Relaxed structures: P213 CoSi(100) on Pmmn Ag3Sn(001)

6 cells of CoSi(100) on 4 of Ag3Sn(001), with [011] along [010]; the film is strained by +2.6% and −2.7% in the plane and +0.2% along its normal. The learned potential PET-MAD placed the film on the substrate, for up to three pairs of terminations. DFT then relaxed up to 6 Å on each side of the interface, with the rest of the substrate held and the rest of the film rigid, and the same atoms of each slab alone.

The interface (72 Ag, 72 Co, 72 Si and 24 Sn atoms), relaxed in r2SCAN+rVV10:
240
Lattice="0 6.0215 0 -19.0541 0 0 0 0 40.32" pbc="T T F"
Sn -16.671 0.001 6.504
Sn -11.908 0.001 6.504
Sn -7.144 0.001 6.504
Sn -2.381 0.001 6.504
Ag -16.67 3.011 6.737
Ag -11.907 3.011 6.737
Ag -7.143 3.011 6.737
Ag -2.38 3.011 6.737
Ag -19.05 1.472 7.379
Ag -14.287 1.472 7.379
Ag -9.523 1.472 7.379
Ag -4.76 1.472 7.379
Ag -14.289 4.548 7.383
Ag -9.525 4.548 7.383
Ag -4.762 4.548 7.383
Ag 0.002 4.548 7.383
Ag -16.671 1.474 9.131
Ag -11.908 1.474 9.131
Ag -7.144 1.474 9.131
Ag -2.381 1.474 9.131
Ag -16.672 4.544 9.134
Ag -11.908 4.544 9.134
Ag -7.145 4.544 9.134
Ag -2.381 4.544 9.134
Ag -14.293 6.021 9.934
Ag -9.529 6.021 9.934
Ag -4.765 6.021 9.934
Ag -0.002 6.021 9.934
Sn -14.291 3.009 9.989
Sn -9.527 3.009 9.989
Sn -4.764 3.009 9.989
Sn 0 3.009 9.989
Sn -16.672 0 11.714
Sn -11.909 0 11.714
Sn -7.145 0 11.714
Sn -2.382 0 11.714
Ag -16.672 3.011 11.739
Ag -11.909 3.011 11.739
Ag -7.145 3.011 11.739
Ag -2.382 3.011 11.739
Ag -14.291 1.505 12.585
Ag -9.527 1.505 12.585
Ag -4.764 1.505 12.585
Ag 0 1.505 12.585
Ag -14.291 4.517 12.585
Ag -9.527 4.517 12.585
Ag -4.764 4.517 12.585
Ag 0 4.517 12.585
Ag -16.672 1.506 14.27
Ag -11.909 1.506 14.27
Ag -7.145 1.506 14.27
Ag -2.382 1.506 14.27
Ag -16.672 4.516 14.27
Ag -11.909 4.516 14.27
Ag -7.145 4.516 14.27
Ag -2.382 4.516 14.27
Ag -14.291 0 15.116
Ag -9.527 0 15.116
Ag -4.764 0 15.116
Ag 0 0 15.116
Sn -14.291 3.011 15.141
Sn -9.527 3.011 15.141
Sn -4.764 3.011 15.141
Sn 0 3.011 15.141
Ag -7.149 2.966 16.906
Ag -16.669 3.053 16.862
Sn -7.14 5.935 16.859
Sn -11.942 6.012 16.931
Sn -2.356 0.01 16.956
Sn -16.665 0.061 16.978
Ag -11.881 3.019 16.983
Ag -2.409 3.006 16.971
Ag -9.542 1.415 17.697
Ag -4.771 1.39 17.665
Ag -14.248 1.583 17.73
Ag -0.027 1.6 17.717
Ag -14.307 4.516 17.713
Ag 0.001 4.518 17.704
Ag -9.55 4.546 17.75
Ag -4.712 4.505 17.784
Ag -7.165 1.304 19.432
Ag -16.681 1.635 19.427
Ag -16.716 4.509 19.482
Ag -7.127 4.48 19.462
Ag -11.875 1.473 19.626
Ag -2.437 1.457 19.591
Ag -2.33 4.519 19.592
Ag -11.917 4.595 19.568
Ag -14.422 0.038 20.045
Ag -18.969 0.096 20.028
Sn -4.912 2.819 20.045
Sn -9.434 2.977 20.033
Sn -14.251 3.093 20.34
Sn -0.041 2.991 20.404
Ag -9.488 5.921 20.37
Ag -4.746 5.891 20.379
Si -1.561 1.007 22.125
Co -16.394 2.027 22.117
Co -3.749 1.964 22.138
Co -13.262 4.904 22.145
Si -7.885 1.064 22.193
Co -10.101 1.955 22.186
Si -17.359 4.137 22.232
Si -11.081 4.087 22.173
Co -0.578 4.916 22.2
Co -6.909 5.005 22.16
Si -14.188 1.034 22.29
Si -4.713 4.118 22.322
Si -18.051 0.51 22.822
Si -11.725 0.501 22.837
Si -5.393 0.54 22.913
Si -8.525 3.53 22.875
Si -2.227 3.53 22.863
Co -18.978 2.571 23.027
Si -14.908 3.561 22.979
Co -12.65 2.579 23.074
Co -6.317 2.609 23.072
Co -15.834 5.643 23.067
Co -9.488 5.59 23.075
Co -3.15 5.612 23.056
Co -14.933 1.729 24.329
Co -8.58 1.723 24.323
Co -2.222 1.723 24.278
Si -17.1 2.58 24.334
Si -10.745 2.585 24.339
Co -18.109 4.734 24.321
Co -11.762 4.738 24.313
Si -7.578 5.602 24.339
Si -1.223 5.593 24.327
Si -4.397 2.572 24.354
Co -5.421 4.745 24.358
Si -13.918 5.58 24.357
Si -0.648 3.163 25.139
Si -16.533 0.157 25.168
Si -10.178 0.154 25.158
Si -3.81 0.153 25.164
Co -18.767 1.077 25.211
Co -12.418 1.07 25.234
Co -6.064 1.085 25.233
Si -13.332 3.159 25.172
Si -7.005 3.165 25.172
Co -15.588 4.093 25.232
Co -9.237 4.084 25.225
Co -2.884 4.083 25.225
Si -14.329 1.098 26.545
Si -7.98 1.1 26.54
Si -1.622 1.099 26.53
Co -16.503 1.976 26.503
Co -10.148 1.974 26.504
Co -3.79 1.97 26.504
Si -17.509 4.11 26.536
Si -11.149 4.111 26.539
Si -4.798 4.109 26.546
Co -13.32 4.982 26.508
Co -6.976 4.99 26.509
Co -0.622 4.983 26.497
Si -18.089 0.535 27.357
Si -11.738 0.535 27.357
Si -5.387 0.535 27.357
Co -19.023 2.61 27.412
Co -12.671 2.61 27.412
Co -6.32 2.61 27.412
Si -14.914 3.546 27.357
Si -8.562 3.546 27.357
Si -2.211 3.546 27.357
Co -15.847 5.621 27.412
Co -9.495 5.621 27.412
Co -3.144 5.621 27.412
Co -14.944 1.725 28.69
Co -8.593 1.725 28.69
Co -2.242 1.725 28.69
Si -17.117 2.599 28.73
Si -10.766 2.599 28.73
Si -4.415 2.599 28.73
Co -18.12 4.736 28.69
Co -11.769 4.736 28.69
Co -5.417 4.736 28.69
Si -13.942 5.609 28.73
Si -7.59 5.609 28.73
Si -1.239 5.609 28.73
Si -16.533 0.151 29.541
Si -10.182 0.151 29.541
Si -3.831 0.151 29.541
Si -13.358 3.162 29.541
Si -7.006 3.162 29.541
Si -0.655 3.162 29.541
Co -18.771 1.084 29.587
Co -12.42 1.084 29.587
Co -6.068 1.084 29.587
Co -15.595 4.094 29.587
Co -9.244 4.094 29.587
Co -2.892 4.094 29.587
Co -16.511 1.977 30.847
Co -10.159 1.977 30.847
Co -3.808 1.977 30.847
Co -13.335 4.988 30.847
Co -6.984 4.988 30.847
Co -0.632 4.988 30.847
Si -14.329 1.1 30.912
Si -7.978 1.1 30.912
Si -1.626 1.1 30.912
Si -17.505 4.11 30.912
Si -11.153 4.11 30.912
Si -4.802 4.11 30.912
Si -18.095 0.541 31.728
Si -11.743 0.541 31.728
Si -5.392 0.541 31.728
Co -19.038 2.628 31.721
Co -12.687 2.628 31.721
Co -6.336 2.628 31.721
Si -14.919 3.551 31.728
Si -8.568 3.551 31.728
Si -2.216 3.551 31.728
Co -15.863 5.638 31.721
Co -9.511 5.638 31.721
Co -3.16 5.638 31.721
Co -14.954 1.688 33.009
Co -8.603 1.688 33.009
Co -2.252 1.688 33.009
Co -18.13 4.699 33.009
Co -11.778 4.699 33.009
Co -5.427 4.699 33.009
Si -17.109 2.59 33.204
Si -10.758 2.59 33.204
Si -4.406 2.59 33.204
Si -13.934 5.601 33.204
Si -7.582 5.601 33.204
Si -1.231 5.601 33.204
Co -18.749 1.143 33.807
Co -12.398 1.143 33.807
Co -6.047 1.143 33.807
Co -15.574 4.154 33.807
Co -9.222 4.154 33.807
Co -2.871 4.154 33.807
Si -16.622 0.198 33.88
Si -10.27 0.198 33.88
Si -3.919 0.198 33.88
Si -13.446 3.208 33.88
Si -7.095 3.208 33.88
Si -0.743 3.208 33.88

The strained slab of P213 CoSi(100) alone (72 Co and 72 Si atoms), relaxed in r2SCAN+rVV10:
144
Lattice="0 6.0215 0 -19.0541 0 0 0 0 25.6" pbc="T T F"
Si -14.284 1.029 6.968
Si -7.932 1.029 6.968
Si -1.581 1.029 6.968
Co -16.457 1.965 7.009
Co -10.106 1.965 7.009
Co -3.754 1.965 7.009
Si -17.459 4.04 6.968
Si -11.108 4.04 6.968
Si -4.757 4.04 6.968
Co -13.281 4.975 7.009
Co -6.93 4.975 7.009
Co -0.579 4.975 7.009
Si -18.067 0.492 7.587
Si -11.715 0.492 7.587
Si -5.364 0.492 7.587
Si -14.891 3.503 7.587
Si -8.54 3.503 7.587
Si -2.188 3.503 7.587
Co -19.027 2.564 7.814
Co -12.676 2.564 7.814
Co -6.325 2.564 7.814
Co -15.851 5.575 7.814
Co -9.5 5.575 7.814
Co -3.149 5.575 7.814
Co -14.916 1.713 9.095
Co -8.565 1.713 9.095
Co -2.213 1.713 9.095
Si -17.098 2.583 9.1
Si -10.746 2.583 9.1
Si -4.395 2.583 9.1
Co -18.092 4.724 9.095
Co -11.741 4.724 9.095
Co -5.389 4.724 9.095
Si -13.922 5.593 9.1
Si -7.571 5.593 9.1
Si -1.219 5.593 9.1
Si -16.517 0.149 9.909
Si -10.165 0.149 9.909
Si -3.814 0.149 9.909
Si -13.341 3.16 9.909
Si -6.99 3.16 9.909
Si -0.638 3.16 9.909
Co -18.757 1.069 9.978
Co -12.406 1.069 9.978
Co -6.054 1.069 9.978
Co -15.582 4.08 9.978
Co -9.23 4.08 9.978
Co -2.879 4.08 9.978
Si -14.316 1.094 11.297
Si -7.964 1.094 11.297
Si -1.613 1.094 11.297
Co -16.487 1.968 11.261
Co -10.136 1.968 11.261
Co -3.784 1.968 11.261
Si -17.491 4.105 11.297
Si -11.14 4.105 11.297
Si -4.789 4.105 11.297
Co -13.311 4.979 11.261
Co -6.96 4.979 11.261
Co -0.609 4.979 11.261
Si -18.078 0.53 12.112
Si -11.727 0.53 12.112
Si -5.376 0.53 12.112
Si -14.903 3.541 12.112
Si -8.551 3.541 12.112
Si -2.2 3.541 12.112
Co -19.012 2.605 12.166
Co -12.66 2.605 12.166
Co -6.309 2.605 12.166
Co -15.836 5.616 12.166
Co -9.485 5.616 12.166
Co -3.133 5.616 12.166
Co -14.934 1.72 13.445
Co -8.582 1.72 13.445
Co -2.231 1.72 13.445
Co -18.109 4.731 13.445
Co -11.758 4.731 13.445
Co -5.407 4.731 13.445
Si -17.106 2.594 13.485
Si -10.755 2.594 13.485
Si -4.404 2.594 13.485
Si -13.931 5.604 13.485
Si -7.579 5.604 13.485
Si -1.228 5.604 13.485
Si -16.523 0.146 14.296
Si -10.171 0.146 14.296
Si -3.82 0.146 14.296
Co -18.76 1.079 14.342
Co -12.409 1.079 14.342
Co -6.057 1.079 14.342
Si -13.347 3.156 14.296
Si -6.995 3.156 14.296
Si -0.644 3.156 14.296
Co -15.584 4.089 14.342
Co -9.233 4.089 14.342
Co -2.881 4.089 14.342
Co -16.5 1.972 15.601
Co -10.148 1.972 15.601
Co -3.797 1.972 15.601
Co -13.324 4.983 15.601
Co -6.973 4.983 15.601
Co -0.621 4.983 15.601
Si -14.318 1.095 15.667
Si -7.967 1.095 15.667
Si -1.615 1.095 15.667
Si -17.494 4.105 15.667
Si -11.142 4.105 15.667
Si -4.791 4.105 15.667
Si -18.084 0.536 16.483
Si -11.732 0.536 16.483
Si -5.381 0.536 16.483
Co -19.027 2.623 16.476
Co -12.676 2.623 16.476
Co -6.325 2.623 16.476
Si -14.908 3.546 16.483
Si -8.557 3.546 16.483
Si -2.205 3.546 16.483
Co -15.852 5.633 16.476
Co -9.5 5.633 16.476
Co -3.149 5.633 16.476
Co -14.943 1.683 17.763
Co -8.592 1.683 17.763
Co -2.241 1.683 17.763
Co -18.119 4.694 17.763
Co -11.768 4.694 17.763
Co -5.416 4.694 17.763
Si -17.098 2.585 17.958
Si -10.747 2.585 17.958
Si -4.396 2.585 17.958
Si -13.923 5.596 17.958
Si -7.571 5.596 17.958
Si -1.22 5.596 17.958
Si -16.611 0.193 18.635
Si -10.259 0.193 18.635
Si -3.908 0.193 18.635
Co -18.738 1.138 18.562
Co -12.387 1.138 18.562
Co -6.036 1.138 18.562
Si -13.435 3.203 18.635
Si -7.084 3.203 18.635
Si -0.732 3.203 18.635
Co -15.563 4.149 18.562
Co -9.211 4.149 18.562
Co -2.86 4.149 18.562
